Relaxed surfaces of CsNaAs2Ca6Ge2 (P2/m)

Miller indices refer to the conventional cell with roughly a = 8.7 Å, b = 5.0 Å, c = 18.4 Å, beta = 96.2°. A slab's termination, or an adsorbate's site, needn't be the most stable one. Unless it was free, the lattice is the bulk crystal's, which may come from another functional.

A (211) slab (24 As, 72 Ca, 12 Cs, 24 Ge and 12 Na atoms), relaxed in r2SCAN:
144
Lattice="13.3084 0 0 2.5014 18.9719 0 0 0 36.1557" pbc="T T F"
Cs 9.129 3.498 7.797
Ca 1.502 5.759 8.302
As 12.112 4.845 8.586
Ca 4.275 9.757 8.841
Ge 1.463 8.704 9.131
Ca 12.045 7.592 9.25
Ca 7.021 13.749 9.482
Na 9.712 17.017 9.724
Ge 4.219 12.683 9.783
Ca 14.82 11.553 9.858
As 3.168 4.314 10.201
Ca 5.857 5.215 10.215
Na 0.456 3.251 10.32
Ca 8.749 9.441 10.442
As 6.962 16.517 10.408
Ca 4.282 15.518 10.627
Ge 6.048 8.185 10.725
Ca 3.133 7.16 11.035
Ca 11.553 13.421 10.972
Ca 10.858 4.79 11.203
Cs 5.006 1.296 11.332
Ge 8.835 12.275 11.325
As 8.024 3.824 11.532
Cs 14.318 18.532 11.457
Ca 5.956 11.149 11.621
As 11.616 16.197 11.685
Ca 13.647 8.974 11.989
Ge 10.797 7.825 12.103
Ca 8.86 15.243 12.295
Ca 8.028 6.667 12.481
Ca 3.129 12.975 12.672
Ge 13.572 11.955 12.751
Ca 2.267 4.2 13.03
Ca 10.753 10.739 13.091
As 12.635 3.263 13.179
Na 6.043 16.769 13.188
As 3.147 15.879 13.396
Na 9.801 2.494 13.467
Ca 5.084 8.429 13.646
Ca 13.49 14.996 13.582
Ge 2.189 7.286 13.89
Ca 12.658 6.141 14.004
Ca 7.869 12.501 14.235
Ca 6.876 3.83 14.337
Ge 5.027 11.394 14.515
Ca 2.187 10.247 14.692
Cs 1.301 0.509 14.812
Cs 10.612 17.782 14.849
As 4.156 2.864 14.855
As 7.83 15.357 15.04
Ca 9.817 8.028 15.152
Ge 6.985 6.837 15.386
Ca 5.087 14.394 15.371
Ca 4.126 5.719 15.681
Ca 12.651 12.167 15.754
Ge 9.806 11.014 16.046
Ca 11.762 3.264 16.133
Na 2.191 15.794 16.226
As 8.807 2.375 16.287
Ca 6.964 9.817 16.327
As 12.664 14.994 16.601
Na 5.975 1.548 16.689
Ca 1.225 7.54 16.751
Ge 11.684 6.359 16.922
Ca 9.738 14.1 16.869
Ca 8.825 5.2 17.153
Ca 4.067 11.633 17.37
Ca 3.097 2.938 17.627
Ge 14.518 10.531 17.58
Ca 11.678 9.386 17.818
As 0.342 1.977 18.035
Cs 13.335 18.57 17.977
As 4.028 14.491 18.121
Cs 6.845 16.87 18.179
Ca 6 7.081 18.338
Ca 14.581 13.53 18.528
Ge 3.161 5.937 18.575
Ca 13.612 4.834 18.786
Ca 8.853 11.267 19.003
Ge 5.995 10.109 19.234
Ca 7.94 2.368 19.287
Ca 3.145 8.928 19.405
Na 11.704 14.92 19.467
As 5.015 1.474 19.555
Ca 10.714 6.65 19.829
Na 2.179 0.674 19.93
As 8.871 14.093 19.869
Ca 5.917 13.204 20.023
Ge 7.873 5.454 20.11
Ca 5.028 4.3 20.402
Ca 13.552 10.749 20.475
Ca 12.592 2.074 20.785
Ge 10.693 9.631 20.769
Ca 7.862 8.44 21.004
As 9.848 1.111 21.116
As 13.522 13.604 21.301
Cs 3.07 15.959 21.344
Cs 9.568 17.657 21.306
Ca 2.184 6.221 21.464
Ge 12.652 5.073 21.641
Ca 10.802 12.638 21.819
Ca 9.809 3.967 21.92
Ca 5.02 10.327 22.152
Ge 2.181 9.182 22.266
Ca 12.595 8.039 22.51
Ca 4.188 1.472 22.574
Na 7.877 13.974 22.688
As 1.223 0.589 22.76
As 5.043 13.205 22.976
Na 14.137 18.67 22.967
Ca 6.926 5.728 23.065
Ca 2.103 12.268 23.125
Ge 4.106 4.513 23.404
Ca 1.241 3.493 23.484
Ca 9.65 9.801 23.674
Ca 8.818 1.225 23.861
Ge 6.882 8.643 24.053
Ca 4.031 7.494 24.167
As 6.062 0.271 24.47
Ca 11.722 5.319 24.535
As 9.655 12.644 24.623
Cs 5.862 16.908 24.699
Ge 8.843 4.193 24.831
Cs 12.672 15.172 24.824
Ca 6.821 11.678 24.953
Ca 1.237 9.308 25.121
Ca 6.126 3.046 25.184
Ge 11.63 8.283 25.431
Ca 13.396 0.95 25.529
Ca 8.93 7.027 25.714
As 13.218 18.923 25.747
Na 3.914 13.217 25.836
Ca 11.821 11.253 25.941
As 14.511 12.154 25.954
Ca 2.858 4.915 26.298
Ge 13.46 3.784 26.373
Na 10.468 18.422 26.432
Ca 10.658 2.719 26.673
Ca 5.633 8.876 26.905
Ge 2.907 7.764 27.024
Ca 13.404 6.711 27.315
As 5.566 11.623 27.57
Ca 2.868 10.709 27.853
Cs 8.549 12.97 28.358

A (111) slab (12 As, 36 Ca, 6 Cs, 12 Ge and 6 Na atoms), relaxed in r2SCAN:
72
Lattice="10.0495 0 0 0.7877 19.1199 0 0 0 27.876" pbc="T T F"
Cs 0.848 0.259 8.196
Na 6.691 17.842 8.207
Ca 9.209 14.372 8.602
Ca 1.665 10.182 8.744
Ca 6.679 10.181 8.722
Ca 4.186 14.45 8.764
Ca 9.196 5.87 8.925
Ca 4.156 5.7 9.203
As 9.173 17.129 9.443
Ge 6.691 13.03 9.714
Ge 1.669 13.073 9.738
As 4.247 17.199 9.682
Ge 4.154 8.716 9.796
Ge 9.205 8.784 9.775
As 6.76 4.639 9.934
As 1.565 4.526 9.964
Cs 4.32 1.793 10.656
Ca 1.574 16.084 10.7
Ca 4.162 11.607 10.811
Ca 9.212 11.653 10.814
Ca 6.825 15.957 10.812
Ca 1.61 7.363 10.927
Ca 6.716 7.436 10.898
Na 9.144 3.243 11.041
Na 4.226 17.052 12.61
Ca 6.663 13.103 12.83
Ca 6.593 4.467 12.898
Ca 4.16 8.803 12.918
Ca 9.187 8.838 12.944
Ca 1.68 13.183 12.856
Cs 9.094 18.572 12.882
Ca 1.697 4.32 13.001
As 6.642 15.904 13.773
As 1.72 15.988 13.816
Ge 4.159 11.714 13.906
Ge 9.201 11.766 13.903
Ge 1.636 7.354 13.973
Ge 6.678 7.406 13.97
As 9.117 3.132 14.06
As 4.195 3.216 14.103
Ca 1.65 10.282 14.932
Ca 9.14 14.8 14.875
Cs 1.743 0.548 14.994
Ca 9.157 5.937 15.02
Ca 4.174 6.017 15.046
Ca 6.677 10.317 14.958
Ca 4.244 14.653 14.978
Na 6.612 2.068 15.266
Na 1.693 15.877 16.835
Ca 9.228 11.757 16.949
Ca 4.121 11.684 16.978
Ca 4.012 3.163 17.064
Ca 1.625 7.467 17.062
Ca 6.675 7.513 17.065
Ca 9.263 3.036 17.176
Cs 6.517 17.327 17.22
As 4.078 14.481 17.942
As 9.272 14.594 17.912
Ge 9.168 6.047 18.138
Ge 1.632 10.336 18.101
Ge 6.683 10.404 18.08
As 6.59 1.921 18.194
Ge 4.146 6.09 18.162
As 1.664 1.991 18.433
Ca 6.681 13.42 18.673
Ca 1.641 13.25 18.951
Ca 6.651 4.67 19.112
Ca 9.172 8.938 19.132
Ca 4.158 8.939 19.154
Ca 1.628 4.748 19.274
Na 4.146 1.277 19.669
Cs 9.989 18.861 19.68
